Relaxed surfaces of Sr2Zr3O8 (C2/m)

Miller indices refer to the conventional cell with roughly a = 12.0 Å, b = 6.6 Å, c = 5.5 Å, beta = 110.0°. A slab's termination, or an adsorbate's site, needn't be the most stable one. Unless it was free, the lattice is the bulk crystal's, which may come from another functional.

A (100) slab with F added as an adsorbate (1 F, 16 O, 4 Sr and 6 Zr atoms, net moment 1 μB), relaxed in r2SCAN with the first 18 atoms held:
27
Lattice="5.4925 0 0 0 6.5811 0 0 0 25.8067" pbc="T T F"
Sr 0.567 0 6.796
O 2.758 0 7.619
O 5.173 1.813 7.832
O 2.437 3.291 7.843
O 5.173 4.768 7.832
Zr 3.389 1.592 8.841
Zr 3.389 4.989 8.841
Zr 0.655 3.291 8.93
O 4.273 3.291 9.944
O 4.041 0 9.974
O 1.696 1.85 10.049
O 1.696 4.731 10.049
Sr 0.668 0 11.318
Sr 2.707 3.291 11.989
O 1.679 1.441 13.258
O 4.826 3.291 13.333
O 1.679 5.14 13.258
O 4.594 0 13.363
Zr 2.804 0 14.329
Zr 0.08 1.675 14.611
Zr 0.082 4.902 14.609
O 3.697 1.553 15.399
O 3.699 5.025 15.399
O 0.976 6.58 15.484
O 0.82 3.289 15.561
Sr 2.925 3.289 16.994
F 4.846 3.284 18.102

A (100) slab with F added as an adsorbate (1 F, 16 O, 4 Sr and 6 Zr atoms, net moment 1 μB), relaxed in r2SCAN with the first 18 atoms held:
27
Lattice="5.4925 0 0 0 6.5811 0 0 0 25.8067" pbc="T T F"
Sr 0.567 0 6.796
O 2.758 0 7.619
O 5.173 1.813 7.832
O 2.437 3.291 7.843
O 5.173 4.768 7.832
Zr 3.389 1.592 8.841
Zr 3.389 4.989 8.841
Zr 0.655 3.291 8.93
O 4.273 3.291 9.944
O 4.041 0 9.974
O 1.696 1.85 10.049
O 1.696 4.731 10.049
Sr 0.668 0 11.318
Sr 2.707 3.291 11.989
O 1.679 1.441 13.258
O 4.826 3.291 13.333
O 1.679 5.14 13.258
O 4.594 0 13.363
Zr 2.717 0.074 14.34
Zr 5.464 1.7 14.503
Zr 0.066 4.851 14.504
O 3.545 4.872 15.294
O 0.937 6.575 15.432
O 3.698 1.443 15.499
O 0.69 3.271 15.633
Sr 2.787 3.192 16.837
F 4.101 4.89 17.548

A (100) slab (16 O, 4 Sr and 6 Zr atoms), relaxed in HSE06+D4 with the first 18 atoms held:
26
Lattice="5.4925 0 0 0 6.5811 0 0 0 25.8067" pbc="T T F"
Sr 0.567 0 6.796
O 2.758 0 7.619
O 5.173 1.813 7.832
O 2.437 3.291 7.843
O 5.173 4.768 7.832
Zr 3.389 1.592 8.841
Zr 3.389 4.989 8.841
Zr 0.655 3.291 8.93
O 4.273 3.291 9.944
O 4.041 0 9.974
O 1.696 1.85 10.049
O 1.696 4.731 10.049
Sr 0.668 0 11.318
Sr 2.707 3.291 11.989
O 1.679 1.441 13.258
O 4.826 3.291 13.333
O 1.679 5.14 13.258
O 4.594 0 13.363
Zr 2.72 0 14.361
Zr 5.478 1.697 14.45
Zr 5.478 4.884 14.45
O 0.94 0 15.432
O 3.696 1.476 15.444
O 3.696 5.106 15.444
O 0.619 3.291 15.654
Sr 2.806 3.291 16.453

A (100) slab with F added as an adsorbate (1 F, 16 O, 4 Sr and 6 Zr atoms, net moment 1 μB), relaxed in HSE06+D4 with the first 18 atoms held:
27
Lattice="5.4925 0 0 0 6.5811 0 0 0 25.8067" pbc="T T F"
Sr 0.567 0 6.796
O 2.758 0 7.619
O 5.173 1.813 7.832
O 2.437 3.291 7.843
O 5.173 4.768 7.832
Zr 3.389 1.592 8.841
Zr 3.389 4.989 8.841
Zr 0.655 3.291 8.93
O 4.273 3.291 9.944
O 4.041 0 9.974
O 1.696 1.85 10.049
O 1.696 4.731 10.049
Sr 0.668 0 11.318
Sr 2.707 3.291 11.989
O 1.679 1.441 13.258
O 4.826 3.291 13.333
O 1.679 5.14 13.258
O 4.594 0 13.363
Zr 2.713 6.5 14.322
Zr 0.078 1.738 14.481
Zr 5.459 4.883 14.485
O 3.546 1.709 15.295
O 0.94 0.006 15.401
O 3.697 5.141 15.469
O 0.699 3.314 15.593
Sr 2.772 3.412 16.817
F 4.081 1.743 17.536
